Relaxed structures: P63mc InN(11-20) on F-43m LiAlSi(110)

2 cells of InN(11-20) on 3 of LiAlSi(110), with [0001] along [001]; the film is strained by +3.2% and +2.2% in the plane and −2.1% along its normal. The learned potential PET-MAD placed the film on the substrate, for up to three pairs of terminations. DFT then relaxed up to 6 Å on each side of the interface, with the rest of the substrate held and the rest of the film rigid, and the same atoms of each slab alone.

The interface (33 Al, 52 In, 33 Li, 52 N and 33 Si atoms), relaxed in r2SCAN+rVV10:
203
Lattice="0 5.9088 0 -12.5344 0 0 0 0 57.6" pbc="T T F"
Li -12.532 0.161 6.943
Li -8.354 0.161 6.943
Li -4.176 0.161 6.943
Si -10.444 4.47 7.194
Si -6.266 4.47 7.194
Si -2.087 4.47 7.194
Al -12.533 3.345 7.731
Al -8.355 3.345 7.731
Al -4.177 3.345 7.731
Si -12.531 1.431 9.331
Si -8.353 1.431 9.331
Si -4.175 1.431 9.331
Al -10.441 5.857 9.299
Al -6.263 5.857 9.299
Al -2.085 5.857 9.299
Li -10.444 2.922 9.397
Li -6.266 2.922 9.397
Li -2.088 2.922 9.397
Li -12.533 0.005 11.433
Li -8.355 0.005 11.433
Li -4.177 0.005 11.433
Al -12.532 2.965 11.422
Al -8.354 2.965 11.422
Al -4.176 2.965 11.422
Si -10.443 4.444 11.448
Si -6.265 4.444 11.448
Si -2.087 4.444 11.448
Al -10.445 0 13.508
Al -6.267 0 13.508
Al -2.089 0 13.508
Si -8.356 1.477 13.508
Si -4.178 1.477 13.508
Si 0 1.477 13.508
Li -10.445 2.954 13.508
Li -6.267 2.954 13.508
Li -2.089 2.954 13.508
Li -8.356 0 15.598
Li -4.178 0 15.598
Li 0 0 15.598
Al -8.356 2.954 15.598
Al -4.178 2.954 15.598
Al 0 2.954 15.598
Si -10.445 4.432 15.598
Si -6.267 4.432 15.598
Si -2.089 4.432 15.598
Al -10.445 0 17.687
Al -6.267 0 17.687
Al -2.089 0 17.687
Si -8.356 1.477 17.687
Si -4.178 1.477 17.687
Si 0 1.477 17.687
Li -10.445 2.954 17.687
Li -6.267 2.954 17.687
Li -2.089 2.954 17.687
Li -8.356 0 19.776
Li -4.178 0 19.776
Li 0 0 19.776
Al -8.356 2.954 19.776
Al -4.178 2.954 19.776
Al 0 2.954 19.776
Si -10.445 4.432 19.776
Si -6.267 4.432 19.776
Si -2.089 4.432 19.776
Al -10.445 0 21.865
Al -6.267 0 21.865
Al -2.089 0 21.865
Si -8.356 1.477 21.865
Si -4.178 1.477 21.865
Si 0 1.477 21.865
Li -10.445 2.954 21.865
Li -6.267 2.954 21.865
Li -2.089 2.954 21.865
Al -8.327 2.953 23.933
Al -0.012 2.978 23.908
Si -10.445 4.42 23.874
Li -8.338 5.858 23.899
Li -0.012 5.901 23.916
Li -4.196 0.033 24.011
Al -4.186 2.952 24.006
Si -6.25 4.425 23.997
Si -2.109 4.446 24.008
Li -10.408 2.871 25.832
Al -10.454 0.003 25.881
Si -12.49 1.501 25.928
Si -8.362 1.384 25.962
Al -1.982 0.126 26.082
Li -6.363 2.961 26.143
Si -4.187 1.476 26.166
Li -2.032 3.027 26.159
Al -6.338 5.867 26.163
Li -4.136 4.793 27.2
Si -10.44 4.383 27.781
Al -12.453 3.033 27.865
Al -8.6 2.783 27.985
Li -8.528 0.088 28.224
Si -1.577 4.846 28.309
Si -6.468 4.274 28.39
Li -11.79 0.379 28.6
Al -4.613 1.973 28.593
N -8.982 2.081 29.738
N -0.772 5.581 29.688
In -3.643 4.416 29.804
N -7.261 5.073 29.822
In -1.173 1.811 29.869
N -3.337 2.189 29.933
In -6.872 1.405 29.959
In -9.353 4.333 30.151
In -10.405 1.538 31.485
In -0.013 4.561 31.509
N -12.473 2.358 31.616
In -6.292 4.403 31.736
N -4.262 5.175 31.686
N -10.469 5.264 31.684
In -4.178 1.456 31.766
N -6.197 2.248 31.814
In -0.996 1.545 33.349
N -9.424 2.271 33.301
N -1.051 5.246 33.303
In -7.387 1.512 33.429
N -3.053 2.269 33.399
In -9.428 4.463 33.421
In -3.089 4.462 33.39
N -7.391 5.228 33.38
In -10.469 1.537 35.103
In -4.202 1.537 35.103
N -12.521 2.286 35.103
N -6.253 2.286 35.103
In -6.266 4.491 35.103
In 0.001 4.491 35.103
N -10.478 5.239 35.103
N -4.211 5.239 35.103
In -7.335 1.537 36.837
In -1.068 1.537 36.837
N -9.387 2.286 36.837
N -3.12 2.286 36.837
In -9.4 4.491 36.836
In -3.133 4.491 36.836
N -7.345 5.239 36.836
N -1.078 5.239 36.836
In -10.469 1.537 38.571
In -4.202 1.537 38.571
N -12.521 2.286 38.571
N -6.253 2.286 38.571
In -6.266 4.491 38.57
In 0.001 4.491 38.57
N -10.478 5.239 38.57
N -4.211 5.239 38.57
In -7.335 1.537 40.304
In -1.068 1.537 40.304
N -9.387 2.286 40.304
N -3.12 2.286 40.304
In -9.4 4.491 40.304
In -3.133 4.491 40.304
N -7.345 5.239 40.304
N -1.078 5.239 40.304
In -10.469 1.537 42.038
In -4.202 1.537 42.038
N -12.521 2.286 42.038
N -6.253 2.286 42.038
In -6.266 4.491 42.037
In 0.001 4.491 42.037
N -10.478 5.239 42.037
N -4.211 5.239 42.037
In -7.335 1.537 43.771
In -1.068 1.537 43.771
N -9.387 2.286 43.772
N -3.12 2.286 43.772
In -9.4 4.491 43.771
In -3.133 4.491 43.771
N -7.345 5.239 43.771
N -1.078 5.239 43.771
In -10.469 1.537 45.505
In -4.202 1.537 45.505
N -12.521 2.286 45.505
N -6.253 2.286 45.505
In -6.266 4.491 45.505
In 0.001 4.491 45.505
N -10.478 5.239 45.505
N -4.211 5.239 45.505
In -7.344 1.526 47.202
In -1.077 1.526 47.202
N -9.4 2.274 47.246
N -3.132 2.274 47.246
In -9.389 4.48 47.202
In -3.122 4.48 47.202
N -7.335 5.23 47.246
N -1.068 5.23 47.246
In -10.501 1.529 49.016
In -4.234 1.529 49.016
N -12.529 2.286 48.977
N -6.262 2.286 48.977
In -12.501 4.484 49.017
In -6.234 4.484 49.017
N -10.474 5.239 48.977
N -4.206 5.239 48.977
In -7.555 1.392 50.442
In -1.288 1.392 50.442
In -9.18 4.344 50.441
In -2.913 4.344 50.441
N -9.403 2.309 50.683
N -3.136 2.309 50.683
N -7.335 5.266 50.68
N -1.068 5.266 50.68

The strained slab of P63mc InN(11-20) alone (52 In and 52 N atoms), relaxed in r2SCAN+rVV10:
104
Lattice="0 5.9088 0 -12.5344 0 0 0 0 34.56" pbc="T T F"
N -9.4 2.3 6.901
N -3.133 2.3 6.901
N -7.334 5.255 6.901
N -1.067 5.255 6.901
In -7.543 1.389 7.123
In -1.276 1.389 7.123
In -9.191 4.343 7.122
In -2.923 4.343 7.122
In -10.494 1.527 8.569
In -4.227 1.527 8.569
N -12.524 2.286 8.608
N -6.257 2.286 8.608
In -12.506 4.482 8.568
In -6.239 4.482 8.568
N -10.476 5.24 8.608
N -4.209 5.24 8.608
N -9.399 2.275 10.346
N -3.132 2.275 10.346
N -7.334 5.23 10.345
N -1.067 5.23 10.345
In -7.343 1.526 10.371
In -1.076 1.526 10.371
In -9.39 4.48 10.37
In -3.123 4.48 10.37
In -10.468 1.535 12.079
In -4.201 1.535 12.079
N -12.52 2.284 12.079
N -6.253 2.284 12.079
In -6.266 4.49 12.078
In 0.001 4.49 12.078
N -10.478 5.238 12.078
N -4.211 5.238 12.078
In -7.335 1.535 13.812
In -1.068 1.535 13.812
N -9.387 2.284 13.813
N -3.12 2.284 13.813
In -9.4 4.49 13.812
In -3.132 4.49 13.812
N -7.345 5.238 13.812
N -1.077 5.238 13.812
In -10.468 1.535 15.546
In -4.201 1.535 15.546
N -12.52 2.284 15.546
N -6.253 2.284 15.546
In -6.266 4.49 15.546
In 0.001 4.49 15.546
N -10.478 5.238 15.546
N -4.211 5.238 15.546
In -7.335 1.535 17.28
In -1.068 1.535 17.28
N -9.387 2.284 17.28
N -3.12 2.284 17.28
In -9.4 4.49 17.279
In -3.132 4.49 17.279
N -7.345 5.238 17.279
N -1.077 5.238 17.279
In -10.468 1.535 19.013
In -4.201 1.535 19.013
N -12.52 2.284 19.014
N -6.253 2.284 19.014
In -6.266 4.49 19.013
In 0.001 4.49 19.013
N -10.478 5.238 19.013
N -4.211 5.238 19.013
In -7.335 1.535 20.747
In -1.068 1.535 20.747
N -9.387 2.284 20.747
N -3.12 2.284 20.747
In -9.4 4.49 20.746
In -3.132 4.49 20.746
N -7.345 5.238 20.746
N -1.077 5.238 20.746
In -10.468 1.535 22.481
In -4.201 1.535 22.481
N -12.52 2.284 22.481
N -6.253 2.284 22.481
In -6.266 4.49 22.48
In 0.001 4.49 22.48
N -10.478 5.238 22.48
N -4.211 5.238 22.48
In -7.344 1.525 24.177
In -1.077 1.525 24.177
N -9.399 2.273 24.222
N -3.132 2.273 24.222
In -9.389 4.479 24.177
In -3.122 4.479 24.177
N -7.335 5.229 24.221
N -1.068 5.229 24.221
In -10.501 1.528 25.991
In -4.234 1.528 25.991
N -12.529 2.285 25.952
N -6.262 2.285 25.952
In -12.501 4.483 25.992
In -6.234 4.483 25.992
N -10.473 5.238 25.952
N -4.206 5.238 25.952
In -7.555 1.391 27.418
In -1.288 1.391 27.418
In -9.18 4.343 27.416
In -2.913 4.343 27.416
N -9.403 2.308 27.658
N -3.136 2.308 27.658
N -7.335 5.265 27.655
N -1.068 5.265 27.655
